Relaxed structures from a DFT study of the intrinsic stacking fault on (111) in a random zinc-blende Cd0.75Zn0.25Te alloy

They can include metastable forms and reference structures, such as a clean host or a free molecule. Learned potentials proposed many of the starting structures, and made any amorphous part.

The alloy (54 Cd, 72 Te and 18 Zn atoms), relaxed in r2SCAN:
144
Lattice="13.6691 -7.8918 0 0 15.7837 0 -2.2782 1.3153 22.3406" pbc="T T T"
Cd 6.835 -1.411 0.433
Cd 4.59 2.634 0.445
Cd 6.864 6.619 0.402
Cd 9.07 10.543 0.428
Cd 13.609 -5.222 0.515
Zn 11.395 -1.31 0.541
Cd 9.183 2.621 0.481
Cd 11.387 6.546 0.499
Cd 2.247 6.668 0.49
Zn 0.014 10.513 0.528
Zn 4.499 10.537 0.485
Cd 2.249 14.358 0.495
Te 11.429 -1.464 3.213
Te 6.866 6.616 3.239
Te -0.014 10.644 3.217
Te 4.441 10.637 3.168
Te 9.207 -5.211 3.277
Te 6.849 -1.353 3.266
Te 4.575 2.612 3.272
Te 9.258 2.652 3.321
Te 11.338 6.451 3.328
Te 2.3 6.614 3.313
Te 2.217 14.35 3.329
Te -0.13 2.672 3.353
Zn 2.226 11.815 4.131
Zn 11.363 -3.948 4.222
Cd 4.531 -0.06 4.198
Cd 9.179 -0.05 4.189
Cd 2.259 3.941 4.215
Zn 11.433 3.934 4.163
Cd 6.89 3.955 4.206
Cd -0.033 7.954 4.157
Cd 4.593 7.995 4.192
Cd -0.067 15.764 4.237
Cd 9.128 7.935 4.302
Cd 6.827 11.782 4.252
Te 11.358 3.936 6.829
Te 2.258 11.818 6.804
Te 11.297 -3.987 6.92
Te 9.128 -0.209 7.018
Te 4.522 -0.057 7.019
Te 6.856 3.937 7.026
Te 2.321 3.977 7.038
Te 0.027 7.892 6.984
Te 4.744 8.004 7.027
Te -0.177 0.102 7.057
Te 9.096 8.057 7.135
Te 6.942 11.742 7.095
Cd -0.027 13.161 7.837
Zn 11.323 -6.484 7.898
Zn 9.136 -2.735 7.879
Cd 6.865 1.246 7.904
Cd 2.227 1.308 7.947
Cd 11.367 1.304 7.891
Cd -0.052 5.224 7.923
Cd 9.14 5.335 7.926
Cd 2.346 9.212 7.934
Cd 4.56 13.049 7.915
Cd 4.607 5.346 8.011
Zn 6.871 9.245 8.03
Te 9.156 -2.665 10.542
Te 11.402 -6.496 10.562
Te 6.832 1.282 10.722
Te 11.404 1.374 10.713
Te 6.705 9.167 10.708
Te -0.051 13.15 10.673
Te 2.314 1.279 10.763
Te 0.183 5.339 10.758
Te 8.976 5.391 10.762
Te 2.392 9.137 10.778
Te 4.513 12.94 10.752
Te 4.594 5.408 10.852
Cd 6.826 -1.418 11.575
Cd 11.434 -1.316 11.574
Cd 9.087 2.702 11.646
Cd 9.056 10.487 11.596
Cd 0.024 2.656 11.671
Cd 4.579 2.691 11.673
Zn 2.356 6.618 11.656
Zn 6.809 6.668 11.656
Cd 11.352 6.667 11.651
Zn 4.539 10.438 11.664
Cd 0.085 10.514 11.673
Cd 2.266 14.395 11.704
Te 2.304 6.573 14.319
Te 6.953 6.689 14.332
Te 4.42 10.579 14.339
Te 6.826 -1.37 14.408
Te 11.413 -1.35 14.4
Te 9.067 10.42 14.437
Te 0.02 2.475 14.502
Te 4.591 2.591 14.492
Te 9.143 2.685 14.46
Te 11.367 6.76 14.503
Te 0.117 10.617 14.498
Te 2.126 14.405 14.537
Cd 9.117 0.002 15.327
Cd 11.443 4.056 15.349
Cd 4.589 7.92 15.345
Zn 9.102 7.925 15.336
Zn 2.298 11.872 15.344
Cd 11.382 -4.017 15.355
Cd 4.508 -0.091 15.411
Cd 2.284 3.944 15.374
Cd 6.845 4.047 15.384
Cd 0.028 7.918 15.354
Cd 6.763 11.771 15.402
Zn -0.036 15.746 15.391
Te 8.966 7.969 18.017
Te 2.398 11.875 18.021
Te -0.011 15.783 18.047
Te 9.111 0.004 18.144
Te 11.376 -3.923 18.172
Te 4.583 -0.197 18.243
Te 2.424 4.021 18.207
Te 6.73 3.994 18.219
Te 11.386 3.978 18.166
Te 4.664 7.819 18.198
Te 0.025 7.937 18.185
Te 6.688 11.733 18.244
Cd 2.308 1.302 19.043
Zn 6.807 9.179 19.033
Cd 11.327 9.176 19.036
Cd 9.02 -2.652 19.092
Cd 6.82 1.303 19.141
Cd 0.042 5.267 19.106
Zn 4.596 5.296 19.096
Cd 9.079 5.332 19.077
Cd 2.368 9.248 19.081
Cd 0.073 13.132 19.079
Zn 4.519 13.056 19.096
Cd 11.373 1.34 19.188
Te 6.889 9.215 21.709
Te 4.613 5.265 21.766
Te 4.387 13.034 21.783
Te 11.392 -6.569 21.876
Te 9.078 -2.471 21.919
Te 2.253 1.272 21.876
Te 9.268 5.202 21.907
Te -0.013 5.306 21.927
Te 2.27 9.354 21.919
Te -0.025 12.979 21.932
Te 6.934 1.228 21.975
Te 11.248 1.396 22.034

The alloy (54 Cd, 72 Te and 18 Zn atoms), relaxed in r2SCAN:
144
Lattice="13.6691 -7.8918 0 0 15.7837 0 0 -2.6306 22.3409" pbc="T T T"
Cd 6.831 -1.358 0.422
Cd 9.09 2.705 0.446
Zn 6.781 6.58 0.431
Cd 9.09 10.434 0.406
Cd 11.486 -1.35 0.523
Cd 2.222 -1.255 0.52
Zn 0.006 2.615 0.519
Cd 4.544 2.721 0.455
Cd 11.361 6.659 0.485
Cd 4.563 10.43 0.477
Cd 0.037 10.489 0.502
Zn 2.292 6.562 0.552
Te 6.724 6.677 3.13
Te 9.115 -5.293 3.242
Te 0.039 2.473 3.199
Te 2.271 6.692 3.233
Te 6.834 -1.359 3.255
Te 13.629 2.497 3.337
Te 4.589 2.664 3.282
Te 9.126 2.674 3.278
Te 11.485 6.646 3.318
Te 4.508 10.403 3.313
Te 2.145 -1.272 3.353
Te 11.547 -1.305 3.355
Cd 2.252 3.992 4.142
Zn 4.52 7.866 4.113
Zn 13.649 -7.885 4.241
Cd 6.808 -4.014 4.22
Cd 11.454 -4.016 4.186
Cd 4.538 -0.004 4.205
Cd 9.151 -0.01 4.185
Cd 6.854 4.058 4.213
Cd 9.084 7.846 4.245
Zn 0.052 7.877 4.184
Cd 2.225 11.815 4.232
Cd 11.413 3.987 4.292
Te 13.643 -0.011 6.846
Te 4.544 7.875 6.792
Te 13.58 -7.934 6.932
Te 11.406 -4.162 7.017
Te 6.807 -4.004 7.033
Te 4.603 0.032 7.029
Te 9.136 -0.017 7.012
Te 2.308 3.943 6.972
Te 7.014 4.063 7.039
Te 11.376 4.107 7.132
Te 9.215 7.796 7.089
Te 2.109 11.941 7.054
Cd 2.262 9.218 7.838
Zn 11.41 -6.685 7.878
Cd 9.151 -2.697 7.915
Cd 4.509 -2.635 7.948
Cd 13.647 -2.649 7.888
Cd 2.234 1.281 7.921
Cd 11.415 1.385 7.926
Cd 4.614 5.276 7.937
Zn 13.604 5.348 7.898
Cd 6.838 9.1 7.924
Cd 6.893 1.395 8
Zn 9.152 5.3 8.025
Te 11.427 -6.612 10.54
Te 0.013 13.232 10.562
Te 9.109 -2.661 10.735
Te 8.983 5.224 10.705
Te 0.012 5.327 10.712
Te 2.225 9.209 10.674
Te 4.595 -2.67 10.764
Te 2.457 1.399 10.752
Te 11.254 1.438 10.764
Te 6.878 1.463 10.839
Te 4.666 5.197 10.781
Te 6.791 8.999 10.759
Cd 9.106 -5.362 11.586
Cd 0.034 2.636 11.56
Zn 4.64 2.669 11.635
Cd 11.335 6.541 11.592
Cd 2.306 -1.285 11.659
Cd 6.852 -1.247 11.677
Cd 11.365 -1.248 11.67
Zn 9.092 2.725 11.65
Cd 13.625 2.721 11.657
Zn 6.816 6.496 11.663
Cd 2.36 6.575 11.681
Cd 4.54 10.447 11.715
Te 4.596 2.611 14.294
Te 9.239 2.745 14.326
Te 6.701 6.639 14.34
Te 9.103 -5.325 14.42
Te 0.006 2.603 14.385
Te 11.355 6.476 14.433
Te 2.31 -1.468 14.488
Te 6.856 -1.347 14.497
Te 11.415 -1.274 14.488
Te 13.639 2.811 14.511
Te 2.389 6.671 14.508
Te 4.396 10.443 14.547
Cd 0.007 -0.063 15.33
Cd 2.318 3.952 15.294
Cd 6.869 3.975 15.313
Zn 11.378 3.989 15.348
Cd 6.776 -4.035 15.388
Cd 11.386 -3.959 15.372
Cd 4.553 0.005 15.41
Cd 9.113 0.107 15.384
Cd 9.052 7.812 15.413
Zn 4.574 7.908 15.371
Cd 0.044 8.001 15.371
Zn 2.238 11.807 15.379
Te 11.233 4.05 18.032
Te 2.26 11.867 18.031
Te 0.016 0.046 18.145
Te 2.332 3.947 18.119
Te 4.684 7.902 18.053
Te 6.842 -4.133 18.216
Te 11.376 -3.973 18.193
Te 13.655 0.039 18.189
Te 4.677 0.101 18.246
Te 8.976 0.075 18.218
Te 6.93 3.878 18.161
Te 8.99 7.767 18.256
Cd 4.58 -2.63 19.047
Cd 13.603 5.267 19.021
Cd 2.359 9.219 19.042
Cd 11.332 -6.647 19.142
Cd 9.071 -2.622 19.101
Zn 6.847 1.391 19.116
Cd 11.331 1.406 19.063
Zn 9.043 5.212 19.071
Cd 0.033 5.25 19.094
Cd 4.632 5.254 19.1
Zn 6.829 9.118 19.059
Cd 2.3 1.34 19.208
Te 6.813 9.151 21.729
Te 6.816 1.463 21.796
Te 8.962 5.146 21.764
Te 13.643 -10.372 21.864
Te 4.538 -2.587 21.881
Te 9.168 -2.628 21.929
Te 11.437 1.36 21.889
Te 4.52 5.095 21.945
Te 0.163 5.189 21.926
Te 2.311 9.238 21.882
Te 11.487 -6.676 21.975
Te 2.137 1.394 22.044

The alloy (54 Cd, 72 Te and 18 Zn atoms), relaxed in r2SCAN:
144
Lattice="13.6691 -7.8918 0 0 15.7837 0 2.2782 1.3153 22.3389" pbc="T T T"
Cd 9.093 2.655 0.445
Cd 6.823 6.652 0.409
Zn 9.003 10.494 0.433
Cd 13.656 -5.235 0.496
Cd 6.805 -1.454 0.455
Cd 11.4 -1.374 0.5
Cd 4.533 2.706 0.5
Zn 2.299 6.585 0.535
Cd 11.367 6.643 0.454
Cd 0.107 10.497 0.492
Zn 4.581 10.509 0.507
Cd 2.291 14.412 0.515
Te 8.966 10.61 3.131
Te 2.321 6.431 3.21
Te 6.86 6.601 3.242
Te 4.545 10.64 3.198
Te 13.774 -5.204 3.331
Te 6.775 -1.453 3.299
Te 11.406 -1.337 3.321
Te 9.104 2.617 3.272
Te 4.438 2.679 3.339
Te 13.823 2.65 3.332
Te 11.4 6.631 3.28
Te 2.232 14.331 3.343
Cd 4.542 7.947 4.128
Zn 6.778 11.804 4.125
Cd 11.351 -4.014 4.228
Cd 9.061 -0.054 4.199
Cd 4.505 -0.021 4.217
Cd 13.753 -0.046 4.213
Cd 11.437 3.949 4.189
Zn 2.27 3.952 4.236
Cd 6.807 3.958 4.229
Cd 9.111 7.992 4.21
Zn 2.329 11.817 4.174
Cd 13.69 7.927 4.31
Te 2.253 11.823 6.838
Te 6.816 11.821 6.798
Te 2.194 3.906 6.93
Te 13.694 -0.21 7.037
Te 9.075 -0.053 7.021
Te 4.386 0.108 7.041
Te 11.418 3.932 7.014
Te 6.878 3.986 7.045
Te 4.593 7.891 6.96
Te 9.29 8.006 7.036
Te 11.492 -4.048 7.081
Te 13.655 8.049 7.144
Cd 4.534 13.171 7.832
Cd 9.119 -2.733 7.912
Zn 13.687 -2.744 7.872
Cd 11.422 1.246 7.904
Cd 6.782 1.313 7.949
Zn 2.215 1.403 7.896
Cd 4.507 5.236 7.932
Cd 13.699 5.325 7.935
Cd 2.27 9.191 7.896
Cd 6.894 9.22 7.937
Cd 9.175 5.342 8.007
Zn 11.429 9.244 8.024
Te 13.704 -2.671 10.538
Te 2.289 1.389 10.56
Te 9.07 -2.842 10.75
Te 11.389 1.285 10.724
Te 11.26 9.166 10.704
Te 2.294 9.266 10.718
Te 4.499 13.157 10.669
Te 6.866 1.279 10.764
Te 4.735 5.348 10.763
Te 9.155 5.403 10.847
Te 13.529 5.382 10.773
Te 6.94 9.14 10.779
Cd 13.613 -5.301 11.592
Cd 11.382 -1.414 11.577
Cd 2.308 6.574 11.572
Zn 6.922 6.617 11.647
Cd 6.821 -1.391 11.701
Cd 4.575 2.661 11.662
Cd 9.133 2.688 11.675
Cd 13.646 2.693 11.667
Zn 11.364 6.67 11.659
Zn 9.092 10.436 11.653
Cd 4.638 10.526 11.677
Cd 2.233 14.555 11.664
Te 6.886 6.566 14.307
Te 11.507 6.699 14.337
Te 8.977 10.574 14.328
Te 13.635 -5.361 14.433
Te 11.387 -1.36 14.411
Te 2.294 6.547 14.398
Te 6.68 -1.39 14.534
Te 4.575 2.48 14.491
Te 9.148 2.582 14.493
Te 13.706 2.674 14.485
Te 4.67 10.632 14.502
Te 2.25 14.65 14.518
Cd 4.603 7.916 15.289
Zn 13.653 7.934 15.348
Cd 11.322 -4.012 15.368
Cd 9.055 -0.102 15.411
Zn 4.524 -0.031 15.376
Cd 13.675 -0.008 15.377
Cd 2.276 3.884 15.361
Cd 6.84 3.939 15.369
Cd 11.4 4.052 15.369
Cd 9.148 7.929 15.37
Zn 6.865 11.861 15.351
Cd 2.327 11.95 15.389
Te 4.556 0.018 18.027
Te 13.505 7.99 18.032
Te 6.978 11.848 18.031
Te 4.618 7.927 18.114
Te 11.242 -4.05 18.206
Te 9.111 -0.217 18.244
Te 13.661 -0.016 18.197
Te 2.267 3.985 18.179
Te 6.972 4.021 18.201
Te 11.268 4.012 18.201
Te 9.211 7.841 18.226
Te 2.274 11.876 18.21
Cd 2.221 1.291 19.007
Cd 4.666 13.151 19.03
Zn 9.097 -2.747 19.113
Cd 13.559 -2.691 19.129
Cd 6.863 1.312 19.071
Cd 11.336 1.315 19.088
Cd 4.606 5.291 19.101
Zn 9.13 5.31 19.087
Cd 13.612 5.347 19.076
Cd 2.315 9.196 19.135
Cd 6.898 9.236 19.149
Zn 11.348 9.214 19.067
Te 2.318 1.319 21.843
Te 9.099 5.313 21.754
Te 11.382 9.331 21.756
Te 9.063 12.963 21.812
Te 6.835 1.34 21.906
Te 11.372 1.282 21.912
Te 13.726 5.271 21.904
Te 4.531 5.423 21.924
Te 4.733 13.083 21.873
Te 13.499 -2.741 21.961
Te 2.387 9.111 21.971
Te 6.701 9.289 21.997

The alloy (54 Cd, 72 Te and 18 Zn atoms), relaxed in r2SCAN:
144
Lattice="13.6691 -7.8918 0 0 15.7837 0 0 -2.6306 22.3422" pbc="T T T"
Cd 9.108 -2.695 0.434
Cd 6.802 1.345 0.427
Cd 9.06 5.316 0.38
Zn 6.804 9.192 0.418
Cd 4.57 13.05 0.433
Cd 11.364 -6.589 0.459
Cd 2.194 1.31 0.52
Cd 11.482 1.287 0.509
Zn 0.029 5.326 0.521
Cd 4.537 5.347 0.463
Zn 2.311 9.153 0.535
Cd 0.018 13.125 0.49
Te 6.744 9.091 3.121
Te 13.651 -2.486 3.194
Te 9.137 5.252 3.208
Te 2.286 9.096 3.226
Te 11.477 -6.667 3.3
Te 4.546 -2.658 3.26
Te 9.103 -2.678 3.266
Te 11.547 1.308 3.344
Te 6.824 1.352 3.26
Te 4.557 5.373 3.299
Te 0.011 13.294 3.318
Te 2.122 1.278 3.358
Zn 0.057 7.897 4.141
Zn 4.535 7.905 4.103
Cd 6.813 -4.061 4.173
Cd 11.442 -3.977 4.184
Cd 4.518 0.009 4.205
Cd 9.152 0.008 4.178
Cd 2.238 3.999 4.178
Cd 6.845 4.002 4.244
Cd 9.091 7.878 4.236
Cd 2.241 11.785 4.19
Zn 13.637 -7.897 4.272
Cd 11.426 3.994 4.281
Te 13.642 -0.006 6.817
Te 4.549 7.921 6.792
Te 13.58 -7.943 6.962
Te 11.421 -4.146 7.019
Te 6.814 -4.016 6.997
Te 4.597 0.025 7.032
Te 9.132 -0.012 7.01
Te 2.325 3.947 7.007
Te 2.098 11.929 7.021
Te 7.014 4.05 7.066
Te 11.37 4.111 7.125
Te 9.224 7.813 7.087
Cd 2.25 9.221 7.847
Zn 11.415 -6.671 7.888
Cd 4.506 -2.657 7.912
Cd 9.148 -2.698 7.895
Cd 13.66 -2.633 7.893
Cd 2.236 1.277 7.943
Cd 11.417 1.386 7.917
Cd 4.627 5.313 7.93
Zn 13.603 5.334 7.901
Cd 6.852 9.11 7.944
Cd 6.885 1.381 8.02
Zn 9.153 5.31 8.019
Te 11.432 -6.605 10.55
Te 0.014 13.219 10.562
Te 4.592 -2.674 10.734
Te 9.106 -2.662 10.717
Te 8.985 5.228 10.7
Te 0.016 5.329 10.716
Te 2.22 9.205 10.68
Te 2.461 1.395 10.773
Te 11.251 1.439 10.756
Te 4.671 5.203 10.78
Te 6.798 9 10.772
Te 6.873 1.455 10.855
Cd 9.11 -5.353 11.594
Cd 0.04 2.639 11.574
Zn 4.641 2.677 11.646
Zn 9.088 2.727 11.643
Cd 11.34 6.54 11.587
Cd 2.307 -1.299 11.658
Cd 6.847 -1.264 11.671
Cd 11.36 -1.249 11.653
Cd 13.619 2.713 11.667
Zn 6.821 6.494 11.67
Cd 2.365 6.572 11.69
Cd 4.54 10.452 11.701
Te 4.599 2.623 14.308
Te 9.228 2.751 14.319
Te 6.707 6.641 14.346
Te 9.109 -5.304 14.427
Te 0.018 2.608 14.4
Te 11.356 6.478 14.428
Te 2.3 -1.482 14.488
Te 6.854 -1.361 14.49
Te 11.417 -1.268 14.47
Te 13.633 2.811 14.52
Te 2.396 6.676 14.515
Te 4.404 10.453 14.533
Cd 0.004 -0.063 15.335
Cd 2.324 3.962 15.326
Cd 6.871 3.982 15.345
Zn 11.363 3.989 15.343
Cd 6.777 -4.041 15.42
Cd 11.399 -3.945 15.373
Cd 4.547 -0.003 15.376
Cd 9.109 0.106 15.355
Cd 9.059 7.829 15.399
Zn 4.583 7.925 15.359
Cd 0.044 7.998 15.368
Zn 2.243 11.791 15.384
Te 11.204 4.041 18.025
Te 4.697 7.93 18.038
Te 2.274 11.817 18.037
Te 11.389 -3.948 18.193
Te 0.003 0.021 18.151
Te 13.647 0.027 18.187
Te 4.665 0.074 18.211
Te 8.971 0.069 18.186
Te 6.932 3.888 18.198
Te 2.338 3.959 18.153
Te 9.007 7.798 18.243
Te 6.842 -4.146 18.253
Cd 11.322 1.393 19.047
Cd 13.604 5.219 18.962
Cd 11.341 -6.615 19.14
Cd 4.571 -2.639 19.057
Cd 9.07 -2.614 19.093
Zn 6.832 1.363 19.069
Cd 0.035 5.258 19.144
Cd 4.637 5.301 19.092
Zn 9.047 5.262 19.076
Zn 6.844 9.102 19.096
Cd 2.353 9.169 19.076
Cd 2.302 1.32 19.165
Te 6.772 1.35 21.725
Te 13.632 5.217 21.79
Te 8.991 5.354 21.762
Te 6.849 9.048 21.774
Te 4.496 -2.669 21.887
Te 9.135 -2.632 21.915
Te 11.374 1.311 21.868
Te 4.552 5.409 21.931
Te 2.264 9.016 21.92
Te 11.545 -6.506 21.963
Te 2.171 1.384 21.991
Te 0.161 5.204 21.979

The alloy (54 Cd, 72 Te and 18 Zn atoms), relaxed in r2SCAN:
144
Lattice="13.6691 -7.8918 0 0 15.7837 0 2.2782 1.3153 22.3419" pbc="T T T"
Cd 6.799 1.336 0.421
Cd 9.053 5.325 0.413
Zn 6.827 9.25 0.404
Cd 11.353 9.225 0.387
Cd 9.093 -2.702 0.477
Cd 11.469 1.275 0.476
Cd 2.22 1.353 0.485
Zn 0.061 5.282 0.529
Cd 4.51 5.318 0.497
Zn 2.323 9.204 0.504
Cd 4.574 13.036 0.505
Cd 0.052 13.104 0.503
Te 6.842 9.327 3.105
Te 13.763 -2.709 3.205
Te 9.095 5.291 3.246
Te 11.416 9.171 3.217
Te 2.275 9.347 3.178
Te 8.994 -2.761 3.316
Te 6.804 1.309 3.253
Te 11.399 1.277 3.303
Te 2.272 1.455 3.316
Te 4.417 5.23 3.336
Te 13.833 5.245 3.335
Te 4.563 13.031 3.352
Cd 4.563 7.96 4.118
Cd 11.415 -3.978 4.226
Cd 9.077 -0.071 4.191
Cd 4.511 -0.03 4.212
Cd 13.744 -0.044 4.178
Zn 2.24 3.955 4.229
Cd 6.796 3.962 4.223
Cd 11.433 3.971 4.182
Cd 9.079 7.956 4.197
Zn 2.32 11.823 4.17
Zn 6.79 11.783 4.163
Cd 13.703 7.923 4.295
Te 2.226 11.817 6.84
Te 6.809 11.819 6.838
Te 2.185 3.897 6.932
Te 13.7 -0.212 7.011
Te 9.083 -0.064 7.017
Te 4.373 0.091 7.04
Te 11.399 3.938 7.014
Te 6.873 3.972 7.043
Te 4.612 7.894 6.958
Te 9.278 8 7.028
Te 11.516 -4.03 7.082
Te 13.647 8.049 7.132
Cd 4.51 13.155 7.847
Cd 9.13 -2.74 7.919
Zn 13.701 -2.732 7.891
Cd 11.431 1.247 7.891
Cd 6.778 1.292 7.934
Zn 2.208 1.396 7.897
Cd 4.504 5.233 7.919
Cd 13.678 5.328 7.936
Cd 2.279 9.181 7.886
Cd 9.157 5.342 8.016
Cd 6.899 9.217 7.969
Zn 11.422 9.25 8.003
Te 13.714 -2.661 10.551
Te 2.288 1.387 10.56
Te 11.391 1.283 10.713
Te 11.256 9.168 10.688
Te 2.296 9.266 10.71
Te 4.493 13.155 10.681
Te 9.078 -2.841 10.756
Te 6.869 1.274 10.751
Te 4.736 5.346 10.754
Te 13.527 5.387 10.77
Te 6.944 9.14 10.805
Te 9.149 5.406 10.852
Cd 13.608 -5.301 11.58
Cd 11.387 -1.41 11.586
Cd 2.32 6.58 11.582
Cd 6.822 -1.393 11.696
Cd 4.58 2.658 11.653
Cd 9.133 2.686 11.663
Cd 13.645 2.695 11.653
Zn 6.914 6.612 11.656
Zn 11.361 6.674 11.652
Zn 9.101 10.441 11.666
Cd 4.633 10.523 11.689
Cd 2.227 14.557 11.672
Te 6.87 6.559 14.316
Te 11.502 6.697 14.328
Te 8.986 10.583 14.342
Te 13.626 -5.366 14.422
Te 11.39 -1.362 14.419
Te 2.299 6.549 14.407
Te 6.679 -1.391 14.529
Te 4.575 2.469 14.482
Te 9.14 2.587 14.482
Te 13.694 2.679 14.47
Te 4.668 10.627 14.515
Te 2.239 14.645 14.525
Cd 2.272 3.873 15.334
Cd 4.601 7.917 15.325
Cd 9.14 7.925 15.348
Zn 13.641 7.933 15.35
Cd 11.335 -4.009 15.398
Cd 9.054 -0.095 15.398
Zn 4.519 -0.041 15.372
Cd 13.678 0.002 15.366
Cd 6.832 3.931 15.379
Cd 11.389 4.053 15.37
Cd 2.316 11.941 15.387
Zn 6.863 11.864 15.355
Te 4.553 -0.002 18.024
Te 13.488 7.992 18.033
Te 6.984 11.864 18.034
Te 2.268 3.961 18.149
Te 11.287 -4.035 18.241
Te 9.121 -0.193 18.228
Te 13.677 0.016 18.186
Te 6.959 4.01 18.212
Te 11.256 4.021 18.203
Te 9.206 7.834 18.201
Te 4.625 7.933 18.153
Te 2.255 11.863 18.207
Cd 2.219 1.272 18.992
Cd 4.645 13.131 19.03
Zn 9.121 -2.721 19.073
Cd 13.614 -2.647 19.13
Cd 6.854 1.295 19.069
Cd 11.347 1.327 19.087
Cd 4.583 5.275 19.089
Zn 9.113 5.314 19.086
Cd 13.605 5.351 19.071
Cd 6.926 9.247 19.141
Zn 11.322 9.207 19.069
Cd 2.32 9.201 19.182
Te 9.047 5.299 21.747
Te 9.119 13.028 21.75
Te 2.256 1.267 21.822
Te 11.26 9.299 21.75
Te 6.776 1.251 21.899
Te 11.401 1.294 21.907
Te 4.455 5.339 21.909
Te 13.655 5.27 21.895
Te 4.571 12.989 21.869
Te 13.815 -2.524 21.954
Te 2.454 9.136 22.02
Te 6.851 9.348 21.985

The alloy (54 Cd, 72 Te and 18 Zn atoms), relaxed in r2SCAN:
144
Lattice="13.6691 -7.8918 0 0 15.7837 0 -2.2782 1.3153 22.3417" pbc="T T T"
Cd 11.334 -6.538 0.445
Cd 6.809 1.333 0.431
Cd 4.536 5.341 0.442
Zn 6.835 9.22 0.351
Cd 9.122 -2.708 0.463
Cd 2.221 1.32 0.455
Cd 11.461 1.303 0.499
Zn -0.004 5.289 0.545
Cd 9.08 5.318 0.462
Zn 2.32 9.205 0.501
Cd 4.564 13.029 0.482
Cd 0.019 13.077 0.533
Te 6.89 9.194 3.034
Te -0.147 5.23 3.221
Te 2.284 9.319 3.178
Te 11.386 -6.442 3.285
Te 9.196 -2.716 3.303
Te 2.25 1.29 3.281
Te 6.833 1.294 3.265
Te 11.382 1.46 3.33
Te 4.566 5.285 3.271
Te 9.262 5.261 3.304
Te 4.462 13.019 3.321
Te 0.004 13.035 3.374
Cd 4.594 7.976 4.142
Zn 11.376 -3.946 4.215
Cd 4.542 -0.073 4.198
Cd 9.144 -0.034 4.213
Cd 2.222 3.973 4.174
Cd 6.896 3.966 4.207
Zn 11.419 3.967 4.201
Cd 0.011 7.917 4.153
Cd 9.122 7.944 4.249
Zn 2.243 11.796 4.176
Cd 6.852 11.758 4.24
Cd -0.058 15.754 4.222
Te 2.254 11.827 6.85
Te 11.315 -3.993 6.922
Te 11.331 3.951 6.866
Te 9.13 -0.207 7.042
Te 4.531 -0.062 7.023
Te 6.851 3.935 7.031
Te 2.312 3.983 7.006
Te 0.06 7.878 6.985
Te 4.746 8.008 6.989
Te -0.185 15.882 7.046
Te 9.084 8.063 7.096
Te 6.956 11.741 7.088
Zn 11.315 -6.492 7.888
Zn 9.15 -2.739 7.879
Cd 6.865 1.249 7.923
Cd 2.224 1.31 7.917
Cd 11.392 1.298 7.878
Cd -0.044 5.219 7.943
Cd 9.115 5.357 7.944
Cd 2.364 9.212 7.948
Cd 4.577 13.047 7.927
Cd -0.042 13.166 7.861
Cd 4.596 5.353 7.986
Zn 6.868 9.244 8.013
Te 9.158 -2.667 10.543
Te 11.395 -6.507 10.553
Te 2.31 1.279 10.737
Te 6.827 1.287 10.738
Te 11.412 1.374 10.707
Te 6.7 9.167 10.692
Te -0.059 13.155 10.693
Te 0.179 5.339 10.77
Te 4.589 5.41 10.831
Te 8.969 5.395 10.774
Te 2.393 9.137 10.79
Te 4.523 12.945 10.763
Cd 6.837 -1.414 11.588
Cd 11.429 -1.312 11.58
Cd 9.094 2.699 11.646
Cd 9.052 10.482 11.583
Cd 0.02 2.647 11.655
Cd 4.564 2.697 11.666
Zn 2.361 6.613 11.656
Zn 6.798 6.672 11.651
Cd 11.342 6.668 11.673
Zn 4.542 10.44 11.664
Cd 0.084 10.517 11.686
Cd 2.269 14.401 11.698
Te 2.317 6.561 14.317
Te 6.946 6.696 14.325
Te 4.428 10.581 14.34
Te 6.839 -1.365 14.421
Te 11.412 -1.348 14.406
Te 9.075 10.42 14.424
Te 0.026 2.467 14.485
Te 4.574 2.591 14.485
Te 9.142 2.682 14.463
Te 11.357 6.752 14.525
Te 0.119 10.621 14.513
Te 2.124 14.399 14.531
Cd 11.395 -4.023 15.341
Cd 0.043 7.91 15.329
Zn 9.088 7.933 15.34
Cd 4.504 -0.094 15.394
Cd 9.126 0.007 15.362
Cd 2.272 3.939 15.398
Cd 6.832 4.049 15.358
Cd 11.437 4.045 15.378
Cd 4.587 7.925 15.35
Cd 6.777 11.769 15.395
Zn 2.308 11.87 15.352
Zn -0.038 15.744 15.384
Te 8.933 7.991 18.021
Te 2.423 11.876 18.03
Te -0.012 15.786 18.037
Te 11.393 -3.945 18.157
Te 4.569 -0.193 18.226
Te 9.119 0.015 18.181
Te 2.391 4.023 18.234
Te 6.693 4.012 18.189
Te 11.366 3.963 18.198
Te 4.649 7.831 18.202
Te 0.052 7.921 18.158
Te 6.718 11.736 18.236
Cd 9.043 5.345 19.037
Cd 11.317 9.154 19.026
Cd 0.077 13.132 19.032
Cd 9.054 -2.661 19.081
Cd 2.303 1.298 19.056
Cd 6.794 1.326 19.093
Cd 0.013 5.278 19.148
Zn 4.565 5.31 19.092
Zn 6.772 9.194 19.068
Cd 2.358 9.251 19.101
Zn 4.564 13.066 19.081
Cd 11.424 1.309 19.196
Te 6.725 9.278 21.75
Te 4.521 5.297 21.753
Te 4.573 13.026 21.76
Te 9.256 -2.543 21.901
Te 2.238 1.248 21.884
Te 6.856 1.295 21.913
Te 9.089 5.268 21.857
Te 11.334 9.143 21.859
Te 2.282 9.364 21.939
Te -0.008 12.99 21.872
Te -0.121 5.346 21.972
Te -2.121 9.143 22.037
